Relaxed structures from a DFT study of interstitial Si at the C core of the basal 90° Shockley partial in SiC (P63mc)

They can include metastable forms and reference structures, such as a clean host or a free molecule. Learned potentials proposed many of the starting structures, and made any amorphous part.

The defect in the perfect supercell (C448Si449, charge +3, net moment 1 μB), relaxed in r2SCAN:
897
Lattice="18.6574 -20.1532 -1.5388 18.6574 20.1532 1.5388 0 0 12.3107" pbc="T T T"
Si 17.768 -17.593 0
C 17.769 -15.726 0
Si 15.986 -15.093 0
Si 21.334 -15.093 0
C 15.991 -13.219 0
C 21.324 -13.217 0
Si 14.21 -12.585 0
Si 19.549 -12.582 0
Si 24.88 -12.592 0
C 14.215 -10.697 0
C 19.546 -10.695 0
C 24.876 -10.7 0
Si 10.661 -10.075 0
Si 15.991 -10.069 0
Si 21.324 -10.07 0
Si 26.653 -10.078 0
C 10.662 -8.188 0
C 15.992 -8.185 0
C 21.323 -8.186 0
C 26.652 -8.189 0
Si 7.113 -7.563 -0.001
Si 12.439 -7.555 0
Si 17.769 -7.552 0
Si 23.099 -7.555 0
Si 28.426 -7.562 0
C 7.111 -5.666 -0.001
C 12.439 -5.662 0
C 17.769 -5.661 0
C 23.099 -5.662 0
C 28.429 -5.665 0
Si 31.972 -5.055 -0.002
Si 5.342 -5.049 -0.003
Si 10.665 -5.04 0
Si 15.992 -5.037 0
Si 21.321 -5.037 0
Si 26.648 -5.041 0
C 5.338 -3.154 -0.002
C 10.662 -3.151 0
C 15.992 -3.15 0
C 21.322 -3.15 0
C 26.652 -3.152 0
C 31.977 -3.155 -0.003
Si 3.577 -2.531 -0.013
Si 8.891 -2.521 0
Si 14.217 -2.519 0
Si 19.545 -2.519 0
Si 24.871 -2.52 0
Si 30.189 -2.524 -0.002
C 3.543 -0.63 0.001
C 8.884 -0.626 0
C 14.215 -0.625 0
C 19.546 -0.625 0
C 24.875 -0.626 0
C 30.196 -0.627 -0.003
C 35.559 -0.614 0.035
Si 5.348 0.003 0.001
Si 10.667 -0.002 0
Si 15.993 -0.002 0
Si 21.321 -0.002 0
Si 26.645 -0.001 -0.001
Si 20.466 -17.593 1.548
C 15.101 -15.723 1.543
C 20.439 -15.722 1.539
Si 18.662 -15.092 1.543
C 13.325 -13.221 1.539
C 18.658 -13.218 1.539
C 23.988 -13.225 1.539
Si 16.88 -12.582 1.54
Si 22.216 -12.585 1.54
C 11.549 -10.699 1.539
C 16.88 -10.696 1.539
C 22.211 -10.697 1.539
Si 13.325 -10.071 1.539
Si 18.657 -10.068 1.539
Si 23.989 -10.073 1.539
C 7.997 -8.19 1.539
C 13.327 -8.187 1.539
C 18.657 -8.185 1.539
C 23.988 -8.187 1.539
C 29.317 -8.192 1.539
Si 9.776 -7.558 1.539
Si 15.104 -7.553 1.539
Si 20.434 -7.553 1.539
Si 25.763 -7.558 1.539
C 9.774 -5.664 1.539
C 15.104 -5.661 1.539
C 20.434 -5.661 1.539
C 25.764 -5.663 1.539
C 31.094 -5.668 1.539
Si 8.002 -5.043 1.539
Si 13.328 -5.038 1.539
Si 18.657 -5.036 1.539
Si 23.985 -5.039 1.539
Si 29.31 -5.046 1.539
C 7.998 -3.152 1.539
C 13.327 -3.151 1.539
C 23.987 -3.151 1.539
C 29.316 -3.152 1.539
C 18.657 -3.15 1.539
Si 6.231 -2.523 1.539
Si 11.553 -2.52 1.539
Si 16.881 -2.519 1.539
Si 22.208 -2.519 1.539
Si 27.532 -2.521 1.539
Si 32.837 -2.54 1.539
C 0.846 -0.614 1.539
C 6.218 -0.627 1.539
C 11.55 -0.626 1.539
C 16.88 -0.625 1.539
C 22.211 -0.625 1.539
C 27.538 -0.626 1.539
C 32.826 -0.63 1.539
Si 2.722 0.023 1.539
Si 8.006 0 1.539
Si 13.329 -0.002 1.539
Si 18.657 -0.002 1.539
Si 23.984 -0.002 1.539
Si 29.302 0.002 1.539
Si 34.468 0.137 1.539
C 2.658 1.892 1.539
C 7.996 1.887 1.539
C 13.326 1.886 1.539
C 18.657 1.886 1.539
C 23.987 1.886 1.539
C 29.316 1.888 1.539
C 34.636 1.943 1.539
Si 4.461 2.53 1.539
Si 9.779 2.519 1.539
Si 15.105 2.515 1.539
Si 20.433 2.516 1.539
Si 25.76 2.519 1.539
Si 31.08 2.531 1.539
C 4.442 4.416 1.539
C 9.773 4.412 1.539
C 15.103 4.411 1.539
C 20.434 4.411 1.539
C 25.765 4.412 1.539
C 31.095 4.418 1.539
Si 8 5.039 1.539
Si 13.327 5.032 1.539
Si 18.657 5.031 1.539
Si 23.986 5.034 1.539
Si 29.311 5.043 1.539
C 7.996 6.926 1.539
C 13.326 6.922 1.539
C 18.657 6.922 1.538
C 23.989 6.924 1.539
C 29.318 6.928 1.539
Si 16.88 7.546 1.539
Si 22.212 7.549 1.538
Si 11.55 7.552 1.539
Si 27.539 7.558 1.539
C 11.548 9.448 1.539
C 16.88 9.445 1.538
C 22.213 9.447 1.538
C 27.542 9.451 1.539
Si 13.323 10.063 1.538
Si 18.659 10.058 1.538
Si 23.991 10.067 1.538
C 13.323 11.957 1.538
C 18.659 11.955 1.537
C 23.991 11.959 1.537
Si 15.097 12.569 1.536
Si 20.441 12.569 1.537
C 15.098 14.474 1.533
C 20.443 14.475 1.538
Si 18.665 15.049 1.529
C 18.672 16.965 1.514
Si 16.848 17.474 1.486
C 18.665 -18.209 1.55
Si 18.748 -20.016 1.689
C 35.559 -0.614 3.043
Si 17.763 -17.592 3.104
C 17.767 -15.721 3.081
Si 15.987 -15.092 3.083
Si 21.333 -15.098 3.083
C 15.991 -13.217 3.079
C 21.324 -13.22 3.079
Si 14.211 -12.585 3.079
Si 19.549 -12.583 3.079
Si 24.88 -12.592 3.078
C 14.215 -10.697 3.078
C 19.546 -10.696 3.078
C 24.876 -10.7 3.077
Si 10.661 -10.075 3.078
Si 15.991 -10.069 3.078
Si 21.324 -10.07 3.078
Si 26.653 -10.078 3.078
C 10.662 -8.188 3.078
C 15.992 -8.186 3.078
C 21.323 -8.186 3.078
C 26.652 -8.189 3.078
Si 7.113 -7.563 3.078
Si 12.439 -7.555 3.078
Si 17.769 -7.552 3.078
Si 23.099 -7.555 3.078
Si 28.426 -7.562 3.078
C 7.111 -5.666 3.078
C 12.439 -5.662 3.078
C 17.769 -5.661 3.078
C 23.099 -5.662 3.078
C 28.429 -5.665 3.078
Si 31.972 -5.055 3.079
Si 5.342 -5.049 3.08
Si 10.665 -5.04 3.078
Si 15.992 -5.037 3.078
Si 21.321 -5.037 3.078
Si 26.648 -5.041 3.078
C 5.338 -3.154 3.079
C 10.662 -3.151 3.078
C 15.992 -3.15 3.078
C 21.322 -3.15 3.077
C 26.652 -3.152 3.078
C 31.977 -3.155 3.081
Si 3.577 -2.531 3.09
Si 8.891 -2.521 3.078
Si 14.217 -2.519 3.078
Si 19.545 -2.519 3.078
Si 24.871 -2.52 3.078
Si 30.189 -2.524 3.08
C 3.543 -0.63 3.076
C 8.884 -0.626 3.077
C 14.215 -0.625 3.078
C 19.546 -0.625 3.078
C 24.875 -0.626 3.078
C 30.196 -0.627 3.081
Si 5.348 0.003 3.077
Si 10.667 -0.002 3.078
Si 15.993 -0.002 3.078
Si 21.321 -0.002 3.078
Si 26.645 -0.001 3.078
Si 31.945 0.01 3.095
C 5.33 1.888 3.078
C 10.661 1.886 3.078
C 15.992 1.886 3.078
C 21.323 1.886 3.078
C 26.652 1.887 3.078
C 31.98 1.892 3.08
Si 7.118 2.522 3.078
Si 12.441 2.517 3.078
Si 17.769 2.515 3.078
Si 23.097 2.517 3.078
Si 28.421 2.522 3.079
Si 33.734 2.559 3.097
C 7.108 4.414 3.078
C 12.438 4.411 3.078
C 17.769 4.411 3.078
C 23.1 4.412 3.078
C 28.43 4.414 3.078
Si 5.338 5.045 3.079
Si 10.664 5.035 3.078
Si 15.992 5.031 3.078
Si 21.322 5.032 3.078
Si 26.649 5.038 3.078
Si 31.972 5.053 3.079
C 10.661 6.924 3.078
C 15.991 6.922 3.078
C 21.323 6.922 3.078
C 26.653 6.925 3.078
Si 14.214 7.548 3.078
Si 19.546 7.547 3.078
Si 8.886 7.557 3.078
Si 24.875 7.553 3.078
Si 30.202 7.564 3.078
C 14.213 9.446 3.078
C 19.547 9.445 3.078
C 24.877 9.449 3.078
C 8.883 9.451 3.078
Si 10.659 10.07 3.078
Si 15.99 10.058 3.078
Si 21.326 10.06 3.078
Si 26.654 10.073 3.078
C 15.99 11.955 3.078
C 21.327 11.955 3.078
Si 12.433 12.584 3.078
Si 17.769 12.563 3.078
Si 23.109 12.578 3.078
C 17.768 14.473 3.078
C 23.112 14.478 3.078
Si 15.978 15.049 3.078
Si 21.345 15.068 3.078
C 15.962 16.965 3.078
C 21.364 16.976 3.078
Si 19.611 17.475 3.078
Si 17.768 18.952 3.078
Si 18.66 -20.141 4.643
C 18.659 -18.26 4.618
Si 20.444 -17.619 4.622
C 15.104 -15.737 4.616
C 20.435 -15.733 4.616
Si 18.663 -15.095 4.621
C 13.327 -13.225 4.617
C 18.658 -13.218 4.618
C 23.989 -13.225 4.617
Si 16.88 -12.583 4.618
Si 22.216 -12.586 4.618
C 11.55 -10.7 4.617
C 16.881 -10.696 4.617
C 22.211 -10.697 4.617
Si 13.325 -10.072 4.617
Si 18.658 -10.068 4.617
Si 23.989 -10.074 4.617
C 7.998 -8.19 4.617
C 13.327 -8.187 4.617
C 18.657 -8.185 4.617
C 23.988 -8.188 4.616
C 29.317 -8.192 4.617
Si 9.776 -7.558 4.617
Si 15.104 -7.553 4.617
Si 20.434 -7.553 4.617
Si 25.763 -7.558 4.616
C 9.775 -5.664 4.617
C 15.104 -5.661 4.617
C 20.434 -5.661 4.616
C 25.764 -5.663 4.616
C 31.093 -5.668 4.618
Si 8.002 -5.043 4.618
Si 13.328 -5.038 4.617
Si 18.657 -5.036 4.616
Si 23.985 -5.039 4.616
Si 29.31 -5.046 4.617
C 7.999 -3.152 4.617
C 13.327 -3.151 4.617
C 23.987 -3.151 4.617
C 29.315 -3.153 4.618
C 18.657 -3.15 4.616
Si 6.231 -2.523 4.619
Si 11.553 -2.52 4.617
Si 16.881 -2.519 4.617
Si 22.208 -2.519 4.616
Si 27.532 -2.521 4.617
Si 32.848 -2.532 4.623
C 6.217 -0.627 4.615
C 11.55 -0.626 4.616
C 16.88 -0.625 4.617
C 22.211 -0.625 4.617
C 27.538 -0.626 4.618
C 32.879 -0.63 4.607
Si 2.702 0.011 4.634
Si 8.005 0 4.616
Si 13.329 -0.002 4.616
Si 18.657 -0.002 4.616
Si 23.984 -0.002 4.617
Si 29.303 0.001 4.621
C 2.67 1.893 4.619
C 7.996 1.887 4.616
C 13.327 1.886 4.616
C 18.657 1.886 4.616
C 23.987 1.886 4.617
C 29.316 1.888 4.618
C 34.654 1.892 4.61
Si 4.458 2.529 4.621
Si 9.779 2.519 4.617
Si 15.105 2.515 4.616
Si 20.433 2.516 4.616
Si 25.76 2.519 4.617
Si 31.08 2.529 4.622
C 4.444 4.417 4.617
C 9.773 4.412 4.616
C 15.103 4.411 4.616
C 20.434 4.411 4.616
C 25.765 4.412 4.617
C 31.094 4.416 4.617
Si 8.001 5.039 4.617
Si 13.327 5.032 4.617
Si 18.657 5.031 4.616
Si 23.986 5.034 4.617
Si 29.311 5.043 4.617
C 7.996 6.926 4.616
C 13.326 6.922 4.617
C 18.657 6.922 4.617
C 23.989 6.924 4.617
C 29.318 6.927 4.617
Si 16.88 7.546 4.617
Si 22.212 7.549 4.617
Si 11.55 7.552 4.617
Si 27.539 7.558 4.617
C 11.548 9.448 4.617
C 16.88 9.445 4.617
C 22.213 9.447 4.617
C 27.542 9.451 4.617
Si 13.323 10.063 4.617
Si 18.658 10.058 4.617
Si 23.991 10.067 4.617
C 13.323 11.957 4.617
C 18.659 11.955 4.618
C 23.991 11.959 4.618
Si 15.097 12.569 4.619
Si 20.441 12.57 4.618
C 15.098 14.474 4.622
C 20.443 14.475 4.617
Si 18.665 15.049 4.626
C 18.671 16.965 4.641
C 0.912 -0.63 4.652
Si 34.621 0.023 4.658
Si 16.848 17.474 4.669
C 35.544 -0.63 6.147
Si 17.768 -17.616 6.155
C 17.77 -15.733 6.155
Si 15.991 -15.102 6.155
Si 21.33 -15.103 6.155
C 15.992 -13.223 6.155
C 21.324 -13.222 6.155
Si 14.212 -12.588 6.155
Si 19.55 -12.582 6.155
Si 24.88 -12.592 6.155
C 14.215 -10.698 6.155
C 19.546 -10.695 6.155
C 24.876 -10.7 6.155
Si 10.661 -10.076 6.155
Si 15.991 -10.069 6.155
Si 21.324 -10.07 6.155
Si 26.653 -10.078 6.155
C 10.662 -8.189 6.155
C 15.992 -8.185 6.155
C 21.323 -8.186 6.155
C 26.652 -8.19 6.155
Si 7.112 -7.562 6.156
Si 12.439 -7.555 6.155
Si 17.769 -7.552 6.155
Si 23.099 -7.555 6.155
Si 28.426 -7.562 6.155
C 7.11 -5.665 6.156
C 12.439 -5.662 6.155
C 17.769 -5.661 6.155
C 23.099 -5.662 6.155
C 28.428 -5.665 6.155
Si 31.973 -5.052 6.158
Si 5.339 -5.047 6.157
Si 10.665 -5.04 6.156
Si 15.992 -5.037 6.155
Si 21.321 -5.037 6.155
Si 26.648 -5.041 6.155
C 5.335 -3.154 6.156
C 10.663 -3.151 6.155
C 21.322 -3.15 6.155
C 26.651 -3.152 6.156
C 31.978 -3.155 6.158
C 15.992 -3.15 6.155
Si 3.57 -2.525 6.161
Si 8.892 -2.521 6.156
Si 14.217 -2.519 6.155
Si 19.544 -2.519 6.155
Si 24.871 -2.52 6.155
Si 30.194 -2.524 6.157
C 3.564 -0.627 6.161
C 8.885 -0.626 6.154
C 14.215 -0.625 6.155
C 19.545 -0.625 6.155
C 24.875 -0.626 6.156
C 30.209 -0.627 6.153
Si 5.348 0.002 6.159
Si 10.667 -0.001 6.155
Si 15.993 -0.002 6.155
Si 21.321 -0.002 6.155
Si 26.646 -0.001 6.157
Si 31.973 0.003 6.161
C 5.334 1.888 6.156
C 10.662 1.886 6.155
C 15.992 1.886 6.155
C 21.322 1.886 6.155
C 26.652 1.887 6.156
C 31.984 1.887 6.154
Si 7.117 2.522 6.156
Si 12.441 2.517 6.155
Si 17.769 2.515 6.155
Si 23.097 2.517 6.155
Si 28.422 2.522 6.157
Si 33.749 2.531 6.163
C 7.109 4.414 6.155
C 12.438 4.411 6.155
C 17.769 4.411 6.155
C 23.1 4.412 6.155
C 28.43 4.414 6.156
Si 5.338 5.045 6.157
Si 10.664 5.035 6.155
Si 15.992 5.031 6.155
Si 21.322 5.032 6.155
Si 26.649 5.038 6.156
Si 31.978 5.047 6.156
C 10.661 6.924 6.155
C 15.991 6.922 6.155
C 21.323 6.922 6.155
C 26.654 6.925 6.155
Si 14.214 7.548 6.155
Si 19.546 7.547 6.156
Si 8.886 7.556 6.155
Si 24.876 7.553 6.156
Si 30.204 7.562 6.156
C 14.214 9.446 6.155
C 19.547 9.446 6.156
C 24.878 9.449 6.156
C 8.883 9.451 6.155
Si 10.659 10.07 6.155
Si 15.99 10.059 6.156
Si 21.325 10.063 6.157
Si 26.655 10.073 6.156
C 15.99 11.954 6.157
C 21.326 11.957 6.157
Si 12.433 12.585 6.156
Si 17.768 12.568 6.16
Si 23.105 12.585 6.156
C 17.765 14.474 6.162
C 23.103 14.486 6.156
Si 15.981 15.066 6.169
Si 21.333 15.097 6.16
C 15.97 16.975 6.189
C 21.329 16.999 6.157
Si 19.565 17.613 6.178
Si 18.66 -20.141 7.667
C 18.659 -18.26 7.692
Si 20.444 -17.619 7.689
C 15.104 -15.737 7.695
C 20.435 -15.733 7.694
Si 18.663 -15.095 7.69
C 13.327 -13.225 7.694
C 18.658 -13.218 7.693
C 23.989 -13.225 7.694
Si 16.88 -12.583 7.693
Si 22.216 -12.586 7.693
C 11.55 -10.7 7.694
C 16.881 -10.696 7.694
C 22.211 -10.697 7.694
Si 13.325 -10.072 7.694
Si 18.658 -10.068 7.694
Si 23.989 -10.074 7.694
C 7.997 -8.19 7.694
C 13.327 -8.187 7.694
C 18.657 -8.185 7.694
C 23.987 -8.188 7.694
C 29.316 -8.192 7.694
Si 9.775 -7.558 7.694
Si 15.104 -7.553 7.694
Si 20.434 -7.553 7.694
Si 25.763 -7.558 7.694
C 9.774 -5.664 7.694
C 15.104 -5.661 7.694
C 20.434 -5.661 7.694
C 25.764 -5.664 7.694
C 31.091 -5.668 7.694
Si 8.002 -5.043 7.694
Si 13.328 -5.038 7.694
Si 18.657 -5.036 7.694
Si 23.985 -5.039 7.694
Si 29.31 -5.045 7.694
C 7.999 -3.152 7.694
C 13.327 -3.15 7.694
C 23.987 -3.151 7.694
C 29.315 -3.153 7.694
C 18.657 -3.15 7.694
Si 6.231 -2.523 7.694
Si 11.554 -2.52 7.694
Si 16.881 -2.519 7.694
Si 22.208 -2.519 7.694
Si 27.533 -2.521 7.694
Si 32.863 -2.527 7.694
C 0.894 -0.628 7.694
C 6.225 -0.627 7.694
C 11.549 -0.626 7.694
C 16.88 -0.625 7.694
C 22.21 -0.625 7.694
C 27.543 -0.626 7.694
C 32.874 -0.628 7.694
Si 2.679 0.006 7.694
Si 8.007 0 7.694
Si 13.329 -0.002 7.694
Si 18.657 -0.002 7.694
Si 23.983 -0.002 7.694
Si 29.311 0 7.694
Si 34.637 0.005 7.694
C 2.668 1.89 7.694
C 7.998 1.887 7.694
C 13.326 1.886 7.694
C 18.657 1.886 7.694
C 23.987 1.886 7.694
C 29.318 1.887 7.694
C 34.652 1.888 7.694
Si 4.453 2.527 7.694
Si 9.779 2.519 7.694
Si 15.105 2.515 7.694
Si 20.433 2.516 7.694
Si 25.759 2.519 7.694
Si 31.086 2.525 7.694
C 4.444 4.416 7.694
C 9.773 4.413 7.694
C 15.103 4.411 7.694
C 20.434 4.411 7.694
C 25.765 4.412 7.694
C 31.096 4.414 7.694
Si 8.001 5.04 7.694
Si 13.327 5.032 7.694
Si 18.657 5.031 7.694
Si 23.985 5.035 7.694
Si 29.313 5.042 7.694
C 7.996 6.926 7.694
C 13.326 6.923 7.694
C 18.658 6.921 7.694
C 23.988 6.924 7.694
C 29.319 6.926 7.694
Si 16.881 7.547 7.694
Si 11.55 7.552 7.694
Si 22.211 7.55 7.694
Si 27.54 7.557 7.694
C 11.548 9.448 7.694
C 16.881 9.445 7.694
C 22.213 9.447 7.695
C 27.543 9.451 7.694
Si 13.324 10.064 7.694
Si 18.659 10.06 7.695
Si 23.99 10.069 7.694
C 13.323 11.958 7.695
C 18.659 11.956 7.696
C 23.99 11.961 7.695
Si 15.097 12.574 7.698
Si 20.437 12.581 7.695
C 15.097 14.476 7.701
C 20.435 14.485 7.694
Si 18.661 15.094 7.698
C 18.657 16.998 7.697
Si 16.883 17.62 7.709
Si 17.763 -17.592 9.207
C 17.767 -15.721 9.23
Si 15.987 -15.092 9.228
Si 21.333 -15.098 9.228
C 15.991 -13.217 9.232
C 21.324 -13.22 9.232
Si 14.211 -12.585 9.232
Si 19.549 -12.583 9.231
Si 24.88 -12.592 9.232
C 14.215 -10.697 9.233
C 19.546 -10.696 9.233
C 24.876 -10.7 9.233
Si 10.661 -10.075 9.233
Si 15.991 -10.069 9.233
Si 21.324 -10.07 9.232
Si 26.653 -10.078 9.233
C 10.662 -8.188 9.233
C 15.992 -8.186 9.233
C 21.322 -8.186 9.233
C 26.652 -8.19 9.233
Si 7.112 -7.562 9.233
Si 12.439 -7.555 9.233
Si 17.769 -7.552 9.233
Si 23.099 -7.555 9.233
Si 28.426 -7.562 9.233
C 7.11 -5.665 9.233
C 12.439 -5.662 9.233
C 17.769 -5.661 9.233
C 23.099 -5.662 9.233
C 28.428 -5.665 9.233
Si 31.973 -5.052 9.231
Si 5.339 -5.047 9.231
Si 10.665 -5.04 9.233
Si 15.992 -5.037 9.233
Si 21.321 -5.037 9.233
Si 26.648 -5.041 9.233
C 5.335 -3.154 9.232
C 10.663 -3.151 9.233
C 21.322 -3.15 9.233
C 26.651 -3.152 9.232
C 31.978 -3.155 9.23
C 15.992 -3.15 9.233
Si 3.57 -2.525 9.227
Si 8.892 -2.521 9.233
Si 14.217 -2.519 9.233
Si 19.544 -2.519 9.233
Si 24.871 -2.52 9.233
Si 30.194 -2.524 9.231
C 3.564 -0.627 9.228
C 8.885 -0.626 9.234
C 14.215 -0.625 9.233
C 19.545 -0.625 9.233
C 24.875 -0.626 9.232
C 30.209 -0.627 9.235
C 35.544 -0.63 9.241
Si 5.348 0.002 9.229
Si 10.667 -0.001 9.233
Si 15.993 -0.002 9.233
Si 21.321 -0.002 9.233
Si 26.646 -0.001 9.232
Si 31.973 0.003 9.227
C 5.334 1.888 9.232
C 10.662 1.886 9.233
C 15.992 1.886 9.233
C 21.322 1.886 9.233
C 26.652 1.887 9.232
C 31.984 1.887 9.234
Si 7.117 2.522 9.232
Si 12.441 2.517 9.233
Si 17.769 2.515 9.233
Si 23.097 2.517 9.233
Si 28.422 2.522 9.232
Si 33.749 2.531 9.226
C 7.109 4.414 9.233
C 12.438 4.411 9.233
C 17.769 4.411 9.233
C 23.1 4.411 9.233
C 28.43 4.414 9.233
Si 5.338 5.045 9.231
Si 10.664 5.035 9.233
Si 15.992 5.031 9.233
Si 21.322 5.032 9.233
Si 26.649 5.038 9.233
Si 31.978 5.047 9.232
C 10.661 6.924 9.233
C 15.992 6.921 9.233
C 21.323 6.922 9.233
C 26.654 6.925 9.233
Si 14.215 7.549 9.233
Si 19.547 7.547 9.233
Si 8.886 7.556 9.233
Si 24.875 7.554 9.233
Si 30.204 7.562 9.233
C 14.214 9.447 9.233
C 19.548 9.446 9.233
C 24.878 9.45 9.233
C 8.883 9.451 9.233
Si 10.659 10.07 9.233
Si 15.992 10.06 9.233
Si 21.325 10.065 9.233
Si 26.654 10.073 9.233
C 15.992 11.955 9.233
C 21.324 11.96 9.233
Si 12.432 12.585 9.233
Si 17.768 12.578 9.233
Si 23.104 12.587 9.233
C 17.768 14.483 9.233
C 23.101 14.487 9.233
Si 15.989 15.096 9.233
Si 21.33 15.103 9.233
C 15.989 16.997 9.233
C 21.325 17 9.233
Si 19.556 17.625 9.233
Si 18.748 -20.016 10.622
C 0.912 -0.63 10.736
Si 34.621 0.023 10.731
C 18.665 -18.209 10.761
Si 20.466 -17.593 10.763
C 15.101 -15.723 10.768
C 20.439 -15.722 10.772
Si 18.662 -15.092 10.768
C 13.325 -13.221 10.772
C 18.658 -13.218 10.772
C 23.988 -13.225 10.772
Si 16.88 -12.582 10.771
Si 22.216 -12.585 10.771
C 11.549 -10.699 10.772
C 16.88 -10.696 10.772
C 22.211 -10.697 10.771
Si 13.325 -10.071 10.772
Si 18.657 -10.068 10.772
Si 23.989 -10.073 10.772
C 7.997 -8.19 10.771
C 13.327 -8.187 10.772
C 18.657 -8.185 10.772
C 23.988 -8.187 10.772
C 29.317 -8.192 10.772
Si 9.776 -7.558 10.771
Si 15.104 -7.553 10.772
Si 20.434 -7.553 10.772
Si 25.763 -7.558 10.772
C 9.775 -5.664 10.772
C 15.104 -5.661 10.772
C 20.434 -5.661 10.772
C 25.764 -5.663 10.772
C 31.093 -5.668 10.771
Si 8.002 -5.043 10.771
Si 13.328 -5.038 10.772
Si 18.657 -5.036 10.772
Si 23.985 -5.039 10.772
Si 29.31 -5.046 10.771
C 7.999 -3.152 10.771
C 13.327 -3.151 10.772
C 23.987 -3.151 10.772
C 29.315 -3.154 10.77
C 18.657 -3.15 10.772
Si 6.231 -2.523 10.769
Si 11.553 -2.52 10.772
Si 16.881 -2.519 10.772
Si 22.208 -2.519 10.772
Si 27.532 -2.521 10.771
Si 32.848 -2.532 10.765
C 6.217 -0.627 10.773
C 11.55 -0.626 10.772
C 16.88 -0.625 10.772
C 22.211 -0.625 10.772
C 27.538 -0.626 10.77
C 32.879 -0.63 10.781
Si 2.702 0.011 10.754
Si 8.005 0 10.773
Si 13.329 -0.002 10.772
Si 18.657 -0.002 10.772
Si 23.984 -0.002 10.771
Si 29.303 0.001 10.767
C 2.67 1.893 10.77
C 7.996 1.887 10.772
C 13.327 1.886 10.772
C 18.657 1.886 10.772
C 23.987 1.886 10.772
C 29.316 1.888 10.771
C 34.654 1.892 10.779
Si 4.458 2.529 10.768
Si 9.779 2.519 10.772
Si 15.105 2.515 10.772
Si 20.433 2.516 10.772
Si 25.76 2.519 10.771
Si 31.081 2.529 10.767
C 4.444 4.417 10.771
C 9.773 4.412 10.772
C 15.103 4.411 10.772
C 20.434 4.411 10.772
C 25.765 4.412 10.772
C 31.094 4.416 10.771
Si 8.001 5.039 10.771
Si 13.327 5.032 10.772
Si 18.657 5.031 10.772
Si 23.985 5.035 10.772
Si 29.311 5.043 10.771
C 7.996 6.926 10.772
C 13.326 6.923 10.772
C 18.658 6.921 10.771
C 23.989 6.924 10.772
C 29.318 6.927 10.772
Si 16.881 7.546 10.771
Si 11.55 7.552 10.772
Si 22.211 7.55 10.771
Si 27.539 7.558 10.772
C 11.548 9.448 10.772
C 16.881 9.445 10.771
C 22.213 9.447 10.771
C 27.542 9.451 10.772
Si 13.324 10.064 10.771
Si 18.659 10.06 10.771
Si 23.99 10.069 10.771
C 13.323 11.958 10.771
C 18.659 11.956 10.77
C 23.99 11.961 10.771
Si 15.097 12.574 10.768
Si 20.437 12.581 10.771
C 15.097 14.476 10.764
C 20.435 14.485 10.771
Si 18.661 15.094 10.767
C 18.657 16.998 10.768
Si 16.883 17.62 10.757
Si 31.945 0.01 12.294
C 5.33 1.888 12.31
C 10.661 1.886 12.311
C 15.992 1.886 12.311
C 21.323 1.886 12.311
C 26.652 1.887 12.31
C 31.98 1.892 12.309
Si 7.118 2.522 12.31
Si 12.441 2.517 12.311
Si 17.769 2.515 12.311
Si 23.097 2.517 12.31
Si 28.421 2.522 12.31
Si 33.734 2.559 12.292
C 7.108 4.414 12.311
C 12.438 4.411 12.311
C 17.769 4.411 12.311
C 23.1 4.412 12.311
C 28.43 4.414 12.311
Si 5.338 5.045 12.309
Si 10.664 5.035 12.311
Si 15.992 5.031 12.311
Si 21.322 5.032 12.31
Si 26.649 5.038 12.311
Si 31.972 5.053 12.309
C 10.661 6.924 12.311
C 15.992 6.922 12.31
C 21.323 6.922 12.31
C 26.654 6.925 12.311
Si 14.214 7.548 12.31
Si 19.546 7.547 12.31
Si 8.886 7.556 12.311
Si 24.875 7.554 12.31
Si 30.202 7.564 12.311
C 14.214 9.446 12.31
C 19.547 9.446 12.31
C 24.878 9.449 12.31
C 8.883 9.451 12.311
Si 10.659 10.07 12.31
Si 15.99 10.059 12.309
Si 21.326 10.063 12.309
Si 26.654 10.073 12.31
C 15.99 11.954 12.308
C 21.326 11.957 12.309
Si 12.433 12.585 12.309
Si 17.768 12.568 12.306
Si 23.105 12.585 12.31
C 17.765 14.474 12.304
C 23.103 14.486 12.31
Si 15.981 15.066 12.296
Si 21.333 15.097 12.306
C 15.97 16.975 12.277
C 21.329 16.999 12.309
Si 19.565 17.613 12.288
